Relaxed point defects in Nb2MoO8 (P1)

Each is one defect in a periodic cell, named by the atoms that it adds and removes. Nearby atoms may have rearranged, and its site needn't be the most stable one. Unless it was free, the lattice is the bulk crystal's, which may come from another functional.

Y in place of one Nb atom (Mo8Nb15O64Y, charge +1, atomic moments summing to 0.8 μB), loosely relaxed in r2SCAN:
88
Lattice="-7.735 -7.9595 -0.0008 -5.7825 0.0734 10.0893 -11.5527 3.9882 -0.0012" pbc="T T T"
O -15.551 -1.808 0.044
O -11.689 -5.794 0.139
Nb -11.593 -4.009 0.146
O -7.765 -1.808 0.103
O -11.671 2.18 0.076
O -17.391 -3.845 0.273
O -2.04 0.257 0.357
O -9.624 -3.806 0.534
O -13.487 -3.631 0.455
O -13.531 0.188 0.468
O -5.84 0.226 0.465
O -9.67 0.297 0.51
O -5.828 -3.767 0.566
O -15.369 -3.699 2.04
O -19.476 -3.561 1.96
O -11.597 0.163 2.13
O -3.922 0.198 2.072
O -7.679 -3.903 2.237
O -11.578 -3.585 2.192
O -15.478 0.302 2.17
O -7.75 0.405 2.153
Y -17.44 -3.825 2.525
O -13.517 2.334 2.529
Nb -9.742 -7.463 2.588
O -13.46 -5.558 2.55
O -9.553 -1.724 2.554
Nb -13.502 0.527 2.646
Nb -5.796 0.615 2.605
O -9.86 -5.636 2.695
Nb -9.614 -3.549 2.708
Nb -13.554 -3.407 2.655
Nb -5.822 -3.326 2.675
O -13.605 -1.6 2.682
O -5.941 -1.57 2.732
Nb -9.668 0.341 2.695
O -9.885 2.132 3.035
O -18.015 -2.131 4.074
O -21.122 -3.743 4.491
O -17.067 -2.976 4.544
O -17.218 0.203 4.508
O -13.424 0.41 4.533
O -5.66 0.461 4.505
O -13.492 -3.693 4.552
O -9.564 -3.568 4.589
O -9.561 0.028 4.592
O -17.208 -5.505 6.027
O -9.39 -5.614 6.229
O -19.006 -3.519 6.221
O -5.59 -1.592 6.178
Mo -13.071 -7.257 6.333
Mo -20.758 -3.319 6.277
Mo -13.116 -3.284 6.34
O -13.335 -1.586 6.286
O -11.393 0.409 6.346
O -7.533 0.614 6.287
Mo -9.248 0.753 6.279
O -11.364 -7.539 6.369
O -13.161 -5.55 6.436
O -15.302 -3.604 6.41
O -7.513 -3.608 6.367
O -11.395 -3.429 6.352
Mo -9.22 -3.304 6.428
O -15.247 0.507 6.35
Mo -16.961 0.708 6.353
Mo -13.096 0.672 6.372
O -13.193 2.382 6.421
Mo -16.987 -3.29 6.627
O -9.278 -1.608 6.569
O -17.063 -1.586 6.73
O -20.986 -3.584 8.114
O -5.79 0.203 8.074
O -9.586 0.539 8.115
O -9.6 -3.813 8.176
O -13.437 -3.57 8.183
O -13.45 0.246 8.172
O -17.253 0.524 8.19
O -17.307 -3.871 8.28
O -13.502 -5.719 9.95
O -17.3 -1.724 9.934
O -9.75 -1.747 9.928
Nb -21.209 -3.897 9.999
Nb -13.516 -3.919 10.046
Nb -9.711 0.066 9.967
Nb -5.874 0.056 9.975
O -13.444 2.259 10.015
Nb -9.682 -3.927 10.081
Nb -17.367 0.075 10.052
Nb -13.542 0.07 10.062

Y in place of one Nb atom (Mo8Nb15O64Y, charge +3, atomic moments summing to 0.8 μB), loosely relaxed in r2SCAN:
88
Lattice="-7.735 -7.9595 -0.0008 -5.7825 0.0734 10.0893 -11.5527 3.9882 -0.0012" pbc="T T T"
Nb -7.716 -0.051 0.013
O -11.472 -1.838 0.072
O -17.403 -4.012 0.203
O -7.792 -1.874 0.17
O -7.419 -5.797 0.283
O -15.835 -1.798 0.258
O -13.503 -3.658 0.45
O -2.001 0.274 0.424
O -13.539 0.061 0.507
O -5.806 0.171 0.522
O -9.66 0.258 0.495
O -9.625 -3.927 0.553
O -5.826 -3.632 0.608
O -19.375 -3.808 2.042
O -15.453 -3.703 2.041
Y -17.462 -2.689 1.999
O -11.634 -3.715 2.15
O -3.878 0.254 2.113
O -15.444 0.272 2.209
O -11.538 0.285 2.192
O -7.775 0.458 2.158
O -7.727 -3.837 2.289
O -13.59 2.221 2.493
O -13.526 -5.575 2.602
Nb -13.648 -3.517 2.612
O -9.498 -1.867 2.594
Nb -9.604 -0.088 2.63
Nb -1.906 0.145 2.642
O -9.708 -5.782 2.728
Nb -9.832 -3.959 2.743
Nb -5.696 -3.234 2.725
O -13.571 -1.65 2.671
O -6.086 -1.496 2.744
Nb -13.449 0.335 2.724
Nb -5.752 0.571 2.656
O -6.961 -4.877 2.99
O -17.327 -4.496 3.617
O -17.268 -3.331 4.288
O -21.194 -3.838 4.539
O -13.402 -3.654 4.52
O -9.609 0.366 4.453
O -5.589 0.359 4.539
O -9.722 -3.634 4.581
O -13.466 0.382 4.588
O -16.929 0.473 4.575
O -9.406 -5.617 6.208
O -17.219 -5.522 6.244
O -7.515 -3.568 6.23
O -19.051 -3.521 6.201
O -7.555 0.557 6.225
O -13.18 -5.554 6.321
O -15.29 -3.635 6.281
Mo -20.781 -3.319 6.316
Mo -13.121 -3.33 6.325
O -17.038 -1.605 6.276
O -13.363 -1.635 6.349
O -11.366 0.337 6.326
Mo -9.26 0.734 6.304
Mo -13.084 -7.259 6.37
Mo -16.976 -3.304 6.404
Mo -9.218 -3.326 6.382
O -9.33 -1.625 6.409
Mo -13.062 0.637 6.443
Mo -16.902 0.727 6.425
O -11.383 -7.546 6.482
O -11.408 -3.458 6.453
O -5.584 -1.569 6.487
O -13.136 2.34 6.519
O -15.194 0.549 6.578
O -9.537 0.375 8.123
O -5.898 0.451 8.149
O -13.513 -3.768 8.188
O -9.49 -3.837 8.19
O -17.263 -3.601 8.178
O -20.962 -3.521 8.162
O -13.307 0.14 8.23
O -17.368 0.183 8.167
Nb -21.215 -3.988 9.998
Nb -13.505 -3.918 10.035
O -9.679 -1.77 10.037
Nb -17.381 0.034 10.048
Nb -5.879 -0.025 9.981
Nb -9.673 0.054 10.008
O -17.548 2.172 9.967
O -13.38 2.189 9.954
O -17.492 -5.712 10.056
Nb -17.378 -3.917 10.082
Nb -9.681 -3.926 10.075

Mn in place of one Nb atom (MnMo8Nb15O64, charge +2), loosely relaxed in r2SCAN:
88
Lattice="-7.735 -7.9595 -0.0008 -5.7825 0.0734 10.0893 -11.5527 3.9882 -0.0012" pbc="T T T"
O -11.623 -5.722 0.01
Nb -15.501 -3.982 0.005
O -11.607 -1.76 0.015
O -3.884 -1.776 0.026
O -11.601 2.187 0.018
Nb -11.635 -3.926 0.115
O -7.709 -1.791 0.08
O -17.381 -3.718 0.206
O -5.824 -3.768 0.506
O -9.646 0.233 0.501
O -13.508 0.251 0.491
O -5.772 0.264 0.507
O -1.914 0.259 0.526
O -13.553 -3.699 0.575
O -9.68 -3.713 0.558
O -7.727 -3.785 2.204
O -19.22 -3.714 2.197
O -15.553 -3.718 2.177
O -11.613 -3.659 2.226
O -15.451 0.243 2.164
O -11.565 0.321 2.167
O -3.836 0.299 2.171
O -7.724 0.361 2.179
O -17.393 -2.112 2.436
O -9.66 2.644 2.452
O -9.696 -5.686 2.65
O -13.52 -5.584 2.622
Nb -5.815 -3.406 2.635
Nb -5.761 0.576 2.648
O -13.543 2.312 2.61
Nb -9.61 -7.675 2.682
Nb -9.676 -3.83 2.718
Nb -13.612 -3.458 2.699
O -9.616 -1.705 2.723
O -13.545 -1.631 2.653
O -5.834 -1.632 2.67
Nb -9.639 0.088 2.659
Nb -13.499 0.434 2.664
Mn -17.382 -3.703 2.799
O -17.289 -3.695 4.408
O -21.199 -3.662 4.544
O -17.31 0.181 4.485
O -13.423 0.337 4.536
O -5.668 0.363 4.539
O -9.634 0.527 4.491
O -13.513 -3.676 4.565
O -9.656 -3.681 4.585
O -19.087 -3.579 6.198
O -15.356 -3.55 6.315
O -7.588 -3.48 6.343
O -13.325 -1.594 6.348
O -5.557 -1.632 6.253
O -9.439 -1.535 6.3
O -15.272 0.417 6.32
O -7.575 0.532 6.27
Mo -16.98 0.654 6.311
O -11.399 -7.507 6.442
Mo -13.12 -7.278 6.366
O -13.263 -5.577 6.405
O -9.39 -5.594 6.389
O -17.202 -5.512 6.401
O -11.457 -3.503 6.397
Mo -20.821 -3.304 6.398
Mo -13.169 -3.295 6.392
Mo -9.294 -3.239 6.391
O -17.207 -1.614 6.365
O -11.413 0.45 6.385
Mo -13.127 0.671 6.388
Mo -9.278 0.738 6.367
O -13.29 2.372 6.376
Mo -17.063 -3.312 6.498
O -17.289 0.343 8.143
O -5.855 0.251 8.125
O -20.971 -3.659 8.18
O -17.298 -3.57 8.249
O -13.556 -3.619 8.193
O -9.611 -3.592 8.186
O -13.464 0.293 8.189
O -9.521 0.352 8.18
O -21.208 -1.715 10.048
Nb -17.362 0.124 10.033
Nb -5.777 0.078 10.019
O -13.577 -5.701 10.068
Nb -13.549 -3.902 10.083
Nb -9.664 -3.911 10.078
Nb -13.488 0.087 10.082
Nb -9.618 0.094 10.083
O -13.489 2.251 10.082

Mn in place of one Nb atom (MnMo8Nb15O64, atomic moments summing to 2.1 μB), loosely relaxed in r2SCAN:
88
Lattice="-7.735 -7.9595 -0.0008 -5.7825 0.0734 10.0893 -11.5527 3.9882 -0.0012" pbc="T T T"
O -7.749 -5.828 0.042
O -15.409 -1.803 0.006
O -7.769 -1.816 0.013
Nb -11.564 -0.035 0.007
Mn -7.727 -7.757 0.111
O -11.558 2.443 0.102
O -17.418 -3.708 0.431
O -1.89 0.233 0.425
O -13.535 -3.753 0.457
O -9.675 -3.77 0.471
O -5.81 -3.756 0.475
O -5.775 0.207 0.465
O -13.478 0.293 0.463
O -9.652 0.305 0.474
O -19.294 -3.693 2.042
O -15.468 -3.682 2.118
O -11.601 -3.697 2.126
O -7.738 -3.676 2.144
O -15.43 0.286 2.141
O -11.57 0.304 2.145
O -3.849 0.287 2.131
O -7.708 0.287 2.159
Nb -9.674 -7.432 2.597
O -13.532 -5.623 2.595
O -9.656 -5.626 2.62
Nb -13.531 -3.467 2.634
Nb -17.373 -3.437 2.618
Nb -9.675 -3.443 2.636
O -13.513 -1.658 2.604
O -17.397 -1.63 2.625
O -9.683 -1.638 2.593
O -5.796 -1.641 2.624
O -13.505 2.332 2.63
O -9.651 2.35 2.645
Nb -5.806 -3.446 2.655
Nb -13.503 0.531 2.659
Nb -9.629 0.545 2.654
Nb -5.776 0.528 2.738
O -21.144 -3.67 4.501
O -13.484 -3.686 4.536
O -17.356 -3.62 4.528
O -9.623 -3.644 4.531
O -13.474 0.3 4.548
O -9.55 0.306 4.543
O -17.298 0.351 4.555
O -5.713 0.376 4.586
O -17.138 -5.593 6.347
O -9.463 -5.595 6.322
Mo -20.872 -3.313 6.323
O -11.405 0.43 6.332
O -11.441 -7.538 6.381
O -11.444 -3.556 6.355
O -7.579 -3.551 6.371
O -19.155 -3.534 6.358
O -15.31 -3.527 6.351
Mo -17.022 -3.292 6.354
Mo -13.157 -3.339 6.36
Mo -9.294 -3.325 6.359
O -17.155 -1.582 6.397
O -13.299 -1.633 6.365
O -9.439 -1.62 6.37
O -5.599 -1.585 6.385
O -7.544 0.421 6.418
O -15.284 0.469 6.391
Mo -16.994 0.696 6.384
Mo -13.118 0.655 6.371
Mo -9.257 0.663 6.369
O -13.265 2.359 6.36
O -13.31 -5.605 6.462
Mo -13.158 -7.315 6.552
O -21.177 -3.664 8.16
O -17.34 -3.682 8.169
O -13.481 -3.677 8.194
O -9.63 -3.701 8.17
O -13.419 0.292 8.182
O -9.623 0.303 8.172
O -17.31 0.409 8.229
O -5.672 0.331 8.323
Nb -21.278 -3.919 10.031
O -17.392 -5.74 10.073
Nb -17.405 -3.949 10.056
Nb -13.533 -3.937 10.074
Nb -9.664 -3.919 10.066
O -9.643 -1.758 10.072
O -17.353 -1.738 10.061
Nb -9.615 0.044 10.062
Nb -13.462 0.058 10.086
O -13.52 2.241 10.07

Mn in place of one Nb atom (MnMo8Nb15O64, charge -2, atomic moments summing to 3.8 μB), loosely relaxed in r2SCAN:
88
Lattice="-7.735 -7.9595 -0.0008 -5.7825 0.0734 10.0893 -11.5527 3.9882 -0.0012" pbc="T T T"
O -11.604 -5.812 0.01
Nb -15.472 -3.981 0.03
O -11.581 -1.802 0.035
O -7.759 -1.804 0.001
Nb -11.579 -0.001 0.008
Nb -7.718 -0.002 0.008
Nb -3.861 -0.007 0.009
O -11.577 2.179 0.016
Nb -19.275 -3.974 0.053
O -5.812 -3.77 0.453
O -17.372 -3.709 0.462
O -13.509 -3.75 0.47
O -9.671 -3.723 0.461
O -13.5 0.248 0.492
O -5.798 0.207 0.498
O -1.951 0.23 0.488
O -9.646 0.28 0.496
O -15.399 -3.664 2.126
O -11.588 -3.686 2.137
O -7.767 -3.712 2.124
O -19.336 -3.649 2.141
O -15.423 0.265 2.129
O -3.865 0.234 2.157
O -7.729 0.308 2.161
O -11.567 0.359 2.17
Mn -17.364 -3.458 2.637
Nb -13.55 -3.461 2.63
Nb -9.693 -3.399 2.621
O -5.831 -1.776 2.639
O -17.372 -1.674 2.644
O -9.677 -1.594 2.629
Nb -9.642 0.665 2.646
O -9.632 2.474 2.638
Nb -9.628 -7.407 2.665
O -13.496 -5.706 2.665
O -9.722 -5.604 2.653
Nb -5.829 -3.642 2.663
O -13.466 -1.647 2.66
Nb -5.773 0.44 2.69
Nb -13.521 0.532 2.655
O -13.533 2.333 2.659
O -13.471 -3.694 4.547
O -9.611 -3.629 4.532
O -9.586 0.39 4.53
O -21.153 -3.65 4.573
O -17.305 -3.58 4.569
O -5.742 0.248 4.585
O -17.3 0.318 4.59
O -13.483 0.329 4.56
Mo -16.994 -3.286 6.281
Mo -13.161 -3.318 6.344
O -13.284 -1.606 6.344
O -9.452 -1.587 6.342
O -11.414 0.44 6.348
O -11.433 -7.539 6.389
O -17.152 -5.575 6.374
O -13.299 -5.614 6.377
O -9.447 -5.571 6.375
O -19.135 -3.521 6.401
O -15.265 -3.532 6.385
O -11.438 -3.549 6.356
O -7.589 -3.52 6.374
Mo -20.848 -3.293 6.393
Mo -9.304 -3.299 6.35
O -17.138 -1.568 6.4
O -5.58 -1.631 6.411
O -15.261 0.443 6.409
O -7.568 0.438 6.382
Mo -16.981 0.644 6.385
Mo -5.415 0.636 6.411
Mo -13.131 0.666 6.376
Mo -9.279 0.679 6.379
O -13.267 2.373 6.385
O -21.175 -3.656 8.2
O -17.325 -3.682 8.187
O -13.444 -3.655 8.18
O -9.617 -3.641 8.175
O -17.33 0.311 8.215
O -13.421 0.304 8.195
O -9.614 0.317 8.185
O -5.745 0.3 8.208
O -13.577 -5.718 10.046
Nb -17.383 -3.925 10.028
O -21.192 -1.724 10.044
Nb -13.533 -3.919 10.064
Nb -9.671 -3.914 10.069
O -9.656 -1.741 10.072
O -13.503 2.242 10.083

Mn in place of one Nb atom (MnMo8Nb15O64, charge +1, atomic moments summing to 1.1 μB), loosely relaxed in r2SCAN:
88
Lattice="-7.735 -7.9595 -0.0008 -5.7825 0.0734 10.0893 -11.5527 3.9882 -0.0012" pbc="T T T"
Nb -7.742 -7.95 0.018
Nb -15.453 -3.967 0.032
O -11.593 -1.765 0.037
O -3.903 -1.778 0.036
Nb -3.864 0.028 0.009
O -11.588 2.191 0.012
O -7.734 2.191 -0.001
O -7.739 -1.787 0.06
O -5.825 -3.751 0.503
O -13.537 -3.704 0.498
O -9.682 -3.737 0.484
O -1.927 0.244 0.506
O -13.517 0.253 0.493
O -9.658 0.259 0.505
O -5.799 0.264 0.506
O -17.377 -3.74 0.58
O -7.751 -3.76 2.173
O -19.292 -3.725 2.219
O -15.467 -3.699 2.19
O -11.605 -3.661 2.162
O -15.463 0.237 2.169
O -11.577 0.348 2.173
O -3.861 0.294 2.168
O -7.735 0.356 2.175
O -17.405 -2.033 2.534
O -9.718 -5.677 2.633
O -13.507 -5.594 2.628
Mn -17.323 -3.692 2.58
Nb -5.836 -3.427 2.636
O -13.516 -1.622 2.64
O -5.848 -1.648 2.646
O -13.586 2.313 2.621
O -9.65 2.58 2.599
Nb -9.614 -7.651 2.703
Nb -9.715 -3.806 2.667
Nb -13.547 -3.457 2.67
O -9.645 -1.685 2.68
Nb -9.65 0.123 2.67
Nb -13.52 0.444 2.669
Nb -5.77 0.565 2.669
O -17.247 -3.633 4.428
O -13.458 -3.66 4.546
O -9.651 -3.665 4.543
O -17.31 0.233 4.497
O -13.438 0.342 4.548
O -9.598 0.463 4.521
O -21.171 -3.655 4.563
O -5.727 0.337 4.551
Mo -16.998 -3.312 6.215
O -19.136 -3.53 6.334
O -15.28 -3.525 6.33
O -7.591 -3.521 6.333
O -17.156 -1.603 6.3
O -9.437 -1.569 6.306
O -5.586 -1.643 6.311
O -15.268 0.436 6.342
Mo -16.983 0.64 6.333
O -11.425 -7.528 6.374
Mo -13.138 -7.292 6.388
O -13.279 -5.589 6.393
O -9.445 -5.573 6.386
O -17.151 -5.548 6.38
O -11.438 -3.522 6.38
Mo -20.845 -3.287 6.419
Mo -13.153 -3.291 6.376
Mo -9.298 -3.275 6.368
O -13.286 -1.587 6.354
O -11.408 0.463 6.374
O -7.556 0.467 6.371
Mo -13.122 0.684 6.391
Mo -9.266 0.709 6.391
O -13.277 2.386 6.389
O -17.31 -3.614 8.136
O -21.158 -3.641 8.21
O -13.483 -3.634 8.189
O -9.597 -3.605 8.184
O -17.31 0.311 8.157
O -13.456 0.308 8.191
O -9.577 0.326 8.19
O -5.701 0.292 8.203
Nb -17.392 -3.865 9.986
Nb -17.371 0.11 10.05
O -17.406 -5.675 10.078
O -13.538 -5.707 10.087
Nb -13.546 -3.904 10.069
Nb -9.675 -3.897 10.073
O -21.258 -1.707 10.066
Nb -13.503 0.091 10.087

Mn in place of one Nb atom (MnMo16Nb31O128, charge -1, atomic moments summing to 2.9 μB), relaxed in r2SCAN:
176
Lattice="-5.8075 -7.8903 10.0893 -5.7576 8.0372 10.0894 -15.4202 0.0085 -0.0016" pbc="T T T"
Nb -11.588 0.006 0.044
Nb -3.862 -0.01 0.016
Nb -15.414 0.009 0.051
O -9.665 0.236 0.506
O -5.794 0.238 0.489
O -1.92 0.224 0.52
O -13.5 0.311 0.592
O -7.722 0.3 2.146
O -15.391 0.336 2.21
O -11.605 0.329 2.193
O -3.862 0.293 2.158
Mn -13.486 0.521 2.528
O -9.659 -1.638 2.631
O -5.812 -1.646 2.643
O -13.511 -1.544 2.627
O -1.967 -1.643 2.651
Nb -5.793 0.539 2.661
Nb -1.883 0.542 2.672
Nb -9.691 0.55 2.666
O -13.388 0.448 4.412
O -9.564 0.322 4.548
O -17.332 0.321 4.564
O -5.748 0.33 4.561
Mo -13.13 0.662 6.173
O -15.274 -3.549 6.345
O -11.427 -3.542 6.343
Mo -13.141 -3.307 6.337
O -13.293 -1.6 6.283
O -15.257 0.428 6.317
O -11.408 0.424 6.307
O -7.568 -3.552 6.369
O -3.711 -3.546 6.375
Mo -16.989 -3.314 6.368
Mo -9.283 -3.318 6.371
Mo -5.426 -3.314 6.374
O -17.132 -1.607 6.361
O -9.431 -1.614 6.373
O -5.573 -1.607 6.363
O -7.572 0.437 6.394
O -3.708 0.449 6.392
Mo -16.97 0.671 6.372
Mo -9.291 0.674 6.381
Mo -5.425 0.67 6.384
O -17.111 2.378 6.374
O -13.272 2.366 6.35
O -9.429 2.381 6.374
O -5.579 2.378 6.385
O -15.255 4.424 6.379
O -11.384 4.4 6.374
O -7.54 4.414 6.372
O -3.69 4.405 6.374
Mo -13.102 4.618 6.365
Mo -5.404 4.645 6.374
Mo -16.966 4.653 6.374
Mo -9.256 4.651 6.368
O -13.424 0.291 8.13
O -17.301 -3.652 8.178
O -9.621 -3.673 8.182
O -5.759 -3.654 8.183
O -13.459 -3.646 8.155
O -17.274 0.313 8.186
O -9.621 0.316 8.194
O -5.744 0.309 8.2
O -17.294 4.298 8.195
O -13.436 4.273 8.19
O -9.571 4.3 8.191
O -5.724 4.302 8.198
O -17.356 -5.717 10.049
Nb -13.494 0.075 9.969
O -13.543 -5.702 10.071
O -9.667 -5.723 10.096
O -5.869 -5.724 10.056
Nb -17.372 -3.918 10.073
Nb -13.518 -3.894 10.055
Nb -9.667 -3.92 10.076
Nb -5.815 -3.925 10.076
O -5.826 -1.751 10.091
O -17.374 -1.743 10.077
O -13.515 -1.737 10.09
O -9.664 -1.742 10.09
Nb -5.799 0.049 10.093
Nb -17.347 0.056 10.085
Nb -9.659 0.061 10.088
O -17.389 2.247 10.096
O -13.518 2.244 10.112
O -9.639 2.247 10.094
O -5.788 2.243 10.105
Nb -17.353 4.047 10.083
Nb -13.496 4.044 10.075
Nb -9.64 4.046 10.078
Nb -5.786 4.043 10.086
O -21.174 6.244 10.121
O -17.389 6.241 10.108
O -13.508 6.233 10.099
O -9.634 6.226 10.108
Nb -13.483 8.035 10.094
O -19.302 -3.698 10.539
O -15.439 -3.658 10.562
O -11.59 -3.671 10.571
O -7.744 -3.668 10.574
O -19.286 0.29 10.581
O -15.425 0.316 10.553
O -11.579 0.319 10.564
O -7.723 0.31 10.584
O -19.278 4.312 10.588
O -15.428 4.302 10.571
O -11.567 4.297 10.572
O -7.706 4.303 10.581
O -21.245 -3.656 12.227
O -17.356 -3.656 12.219
O -13.514 -3.611 12.229
O -9.667 -3.614 12.237
O -17.35 0.34 12.236
O -13.504 0.366 12.247
O -13.495 4.347 12.242
O -9.638 4.34 12.245
O -21.198 4.38 12.249
O -17.354 4.377 12.242
O -21.213 0.339 12.25
O -9.653 0.368 12.251
O -19.304 -5.643 12.636
O -15.428 -5.538 12.731
O -11.604 -5.546 12.725
O -7.788 -5.547 12.746
Nb -19.3 -3.51 12.743
Nb -15.442 -3.372 12.734
Nb -11.594 -3.372 12.743
Nb -7.736 -3.38 12.743
O -19.299 -1.694 12.716
O -15.457 -1.568 12.719
O -11.588 -1.567 12.729
O -7.745 -1.575 12.722
Nb -19.28 0.593 12.745
Nb -15.408 0.609 12.735
O -19.285 2.387 12.723
O -15.459 2.416 12.707
O -11.585 2.416 12.715
O -7.707 2.41 12.711
Nb -15.421 4.598 12.744
Nb -11.568 4.587 12.749
Nb -7.713 4.591 12.75
Nb -19.275 4.696 12.725
Nb -11.597 0.609 12.755
Nb -7.722 0.604 12.763
O -23.09 -3.575 14.642
O -15.384 -3.575 14.636
O -11.532 -3.588 14.641
O -19.24 0.354 14.645
O -15.338 0.408 14.641
O -23.087 4.363 14.638
O -19.225 4.382 14.604
O -15.359 4.373 14.636
O -11.509 4.363 14.642
O -19.239 -3.645 14.653
O -23.065 0.411 14.651
O -11.536 0.412 14.653
O -9.478 0.501 16.445
O -19.047 2.433 16.436
O -19.061 -1.564 16.458
O -22.929 -1.531 16.47
O -15.209 -1.532 16.463
O -11.355 -1.538 16.464
O -21.051 0.5 16.496
O -17.185 0.493 16.455
O -13.327 0.506 16.511
Mo -22.766 0.738 16.499
Mo -18.902 0.725 16.459
Mo -15.045 0.735 16.474
Mo -11.193 0.734 16.49
O -22.907 2.446 16.488
O -15.2 2.442 16.469
O -11.337 2.442 16.493
O -23.12 0.382 18.303
O -19.216 0.384 18.282
O -15.375 0.385 18.295
O -11.444 0.372 18.317
